Relaxed structures from a DFT study of atomic N adsorbed on bare NiSi(010), in the setting Pnma, whose b is the shortest axis

They can include metastable forms and reference structures, such as a clean host or a free molecule. Learned potentials proposed many of the starting structures, and made any amorphous part.

A slab (NNi40Si40), relaxed in rev-vdW-DF2 with the first 32 atoms held:
81
Lattice="10.2708 0 0 0 11.1947 0 0 0 24.216" pbc="T T F"
Si 4.219 0.472 5.045
Si 9.354 0.472 5.045
Si 1.651 2.326 5.045
Si 6.787 2.326 5.045
Ni 5.093 3.853 5.045
Ni 10.229 3.853 5.045
Ni 2.526 4.543 5.045
Ni 7.661 4.543 5.045
Si 4.219 6.07 5.045
Si 9.354 6.07 5.045
Si 1.651 7.924 5.045
Si 6.787 7.924 5.045
Ni 5.093 9.451 5.045
Ni 10.229 9.451 5.045
Ni 2.526 10.139 5.045
Ni 7.661 10.139 5.045
Ni 2.609 1.055 6.734
Ni 7.745 1.055 6.734
Ni 0.041 1.744 6.734
Ni 5.177 1.744 6.734
Si 3.484 3.271 6.734
Si 8.62 3.271 6.734
Si 0.916 5.125 6.734
Si 6.052 5.125 6.734
Ni 2.609 6.652 6.734
Ni 7.745 6.652 6.734
Ni 0.041 7.341 6.734
Ni 5.177 7.341 6.734
Si 3.484 8.869 6.734
Si 8.62 8.869 6.734
Si 0.916 10.723 6.734
Si 6.052 10.723 6.734
Si 4.194 0.498 8.436
Si 9.323 0.498 8.429
Si 1.626 2.311 8.429
Si 6.758 2.314 8.427
Ni 5.071 3.842 8.43
Ni 10.205 3.839 8.403
Ni 2.506 4.521 8.405
Ni 7.652 4.536 8.385
Si 4.195 6.044 8.394
Si 9.345 6.06 8.401
Si 1.625 7.942 8.394
Si 6.778 7.957 8.386
Ni 5.086 9.474 8.407
Ni 10.217 9.465 8.432
Ni 2.511 10.153 8.437
Ni 7.651 10.158 8.414
Si 6.088 5.139 10.046
Ni 2.605 6.669 9.985
Ni 7.748 6.679 10.036
Ni 5.194 7.313 10.042
Ni 2.585 1.085 10.147
Ni 0.005 1.74 10.132
Si 8.603 3.302 10.125
Si 0.903 5.113 10.068
Ni 0.049 7.301 10.109
Si 3.517 8.833 10.059
Si 8.634 8.852 10.089
Si 0.899 10.745 10.126
Si 6.072 10.726 10.12
Ni 7.716 1.099 10.15
Ni 5.144 1.747 10.155
Si 3.46 3.301 10.152
Ni 5.034 4.005 11.644
Ni 5.082 9.384 11.628
Ni 2.49 10.064 11.592
Si 4.216 0.31 11.727
Si 1.624 2.496 11.734
Ni 10.147 3.919 11.663
Ni 2.455 4.614 11.684
Ni 7.601 4.615 11.677
Ni 10.208 9.391 11.658
Ni 7.621 10.066 11.656
Si 9.341 0.332 11.752
Si 6.749 2.497 11.75
Si 9.349 6.064 11.779
Si 1.706 7.925 11.784
Si 6.829 7.905 11.781
Si 4.329 6.181 11.87
N 2.659 6.516 12.245

A slab (NNi40Si40), relaxed in vdW-DF2 with the first 32 atoms held:
81
Lattice="10.5823 0 0 0 11.5342 0 0 0 24.9504" pbc="T T F"
Si 4.347 0.486 5.198
Si 9.638 0.486 5.198
Si 1.701 2.396 5.198
Si 6.992 2.396 5.198
Ni 5.248 3.97 5.198
Ni 10.54 3.97 5.198
Ni 2.602 4.68 5.198
Ni 7.894 4.68 5.198
Si 4.347 6.254 5.198
Si 9.638 6.254 5.198
Si 1.701 8.164 5.198
Si 6.992 8.164 5.198
Ni 5.248 9.738 5.198
Ni 10.54 9.738 5.198
Ni 2.602 10.447 5.198
Ni 7.894 10.447 5.198
Ni 2.688 1.087 6.938
Ni 7.98 1.087 6.938
Ni 0.043 1.796 6.938
Ni 5.334 1.796 6.938
Si 3.59 3.37 6.938
Si 8.881 3.37 6.938
Si 0.944 5.28 6.938
Si 6.236 5.28 6.938
Ni 2.688 6.854 6.938
Ni 7.98 6.854 6.938
Ni 0.043 7.564 6.938
Ni 5.334 7.564 6.938
Si 3.59 9.138 6.938
Si 8.881 9.138 6.938
Si 0.944 11.048 6.938
Si 6.236 11.048 6.938
Ni 10.527 3.98 8.642
Ni 7.901 4.648 8.636
Si 4.326 6.214 8.644
Si 9.612 6.231 8.649
Si 1.647 8.217 8.603
Si 6.961 8.206 8.633
Si 4.306 0.5 8.676
Si 9.588 0.495 8.666
Si 1.664 2.404 8.663
Si 6.947 2.404 8.665
Ni 5.243 3.991 8.682
Ni 2.602 4.632 8.657
Ni 5.261 9.793 8.661
Ni 10.54 9.787 8.69
Ni 2.607 10.436 8.688
Ni 7.901 10.432 8.664
Ni 2.643 6.905 10.175
Si 0.94 5.295 10.33
Si 6.305 5.314 10.331
Ni 7.966 6.917 10.339
Si 3.645 9.051 10.333
Ni 2.644 1.149 10.435
Ni 7.924 1.166 10.44
Ni 10.571 1.762 10.41
Si 8.87 3.351 10.418
Ni 0.024 7.475 10.432
Ni 5.337 7.486 10.385
Si 8.924 9.09 10.385
Si 0.943 11.109 10.43
Si 6.253 11.106 10.414
Ni 5.265 1.784 10.452
Si 3.556 3.379 10.47
Ni 10.471 4.052 11.925
Ni 5.175 4.17 11.939
Ni 5.244 9.706 11.894
Ni 10.562 9.684 11.937
Ni 2.588 10.324 11.857
Ni 7.87 10.381 11.914
Ni 2.506 4.749 11.991
Ni 7.847 4.703 11.958
Si 4.302 0.296 12.065
Si 9.626 0.296 12.074
Si 1.653 2.601 12.08
Si 6.892 2.603 12.092
Si 9.6 6.19 12.134
Si 1.772 8.142 12.099
Si 7.019 8.227 12.102
Si 4.38 6.354 12.279
N 2.718 6.737 12.6

A slab (NNi40Si40), relaxed in RPBE with the first 32 atoms held:
81
Lattice="10.3644 0 0 0 11.2968 0 0 0 24.4368" pbc="T T F"
Si 4.257 0.476 5.091
Si 9.44 0.476 5.091
Si 1.666 2.347 5.091
Si 6.848 2.347 5.091
Ni 5.14 3.889 5.091
Ni 10.322 3.889 5.091
Ni 2.549 4.584 5.091
Ni 7.731 4.584 5.091
Si 4.257 6.125 5.091
Si 9.44 6.125 5.091
Si 1.666 7.996 5.091
Si 6.848 7.996 5.091
Ni 5.14 9.537 5.091
Ni 10.322 9.537 5.091
Ni 2.549 10.232 5.091
Ni 7.731 10.232 5.091
Ni 2.633 1.065 6.795
Ni 7.816 1.065 6.795
Ni 0.042 1.759 6.795
Ni 5.224 1.759 6.795
Si 3.516 3.301 6.795
Si 8.699 3.301 6.795
Si 0.924 5.171 6.795
Si 6.107 5.171 6.795
Ni 2.633 6.713 6.795
Ni 7.816 6.713 6.795
Ni 0.042 7.408 6.795
Ni 5.224 7.408 6.795
Si 3.516 8.95 6.795
Si 8.699 8.95 6.795
Si 0.924 10.82 6.795
Si 6.107 10.82 6.795
Si 6.855 8.049 8.447
Si 4.247 0.505 8.518
Si 9.42 0.506 8.51
Si 1.653 2.33 8.511
Si 6.835 2.333 8.509
Ni 5.119 3.866 8.508
Ni 10.3 3.865 8.483
Ni 2.528 4.557 8.483
Ni 7.723 4.574 8.461
Si 4.247 6.08 8.456
Si 9.448 6.097 8.464
Si 1.654 8.033 8.457
Ni 5.134 9.566 8.484
Ni 10.31 9.555 8.511
Ni 2.536 10.256 8.518
Ni 7.724 10.261 8.493
Ni 2.632 6.725 10.047
Si 6.135 5.19 10.13
Ni 7.823 6.732 10.088
Ni 5.243 7.382 10.098
Si 3.544 8.909 10.146
Ni 0 1.758 10.243
Si 8.677 3.346 10.23
Si 0.904 5.164 10.16
Ni 0.058 7.37 10.172
Si 8.703 8.922 10.178
Si 0.9 10.84 10.23
Si 6.132 10.816 10.224
Ni 2.608 1.096 10.257
Ni 7.787 1.111 10.262
Ni 5.195 1.764 10.265
Si 3.49 3.333 10.254
Ni 5.138 9.435 11.734
Ni 2.511 10.147 11.699
Si 4.266 0.275 11.804
Si 9.427 0.294 11.837
Si 1.633 2.554 11.815
Si 6.82 2.562 11.836
Ni 10.232 3.984 11.782
Ni 5.077 4.061 11.757
Ni 2.482 4.682 11.793
Ni 7.666 4.701 11.789
Ni 10.304 9.44 11.768
Ni 7.689 10.126 11.775
Si 9.436 6.16 11.87
Si 4.374 6.262 11.944
Si 6.907 7.931 11.873
Si 1.75 7.983 11.861
N 2.707 6.588 12.395
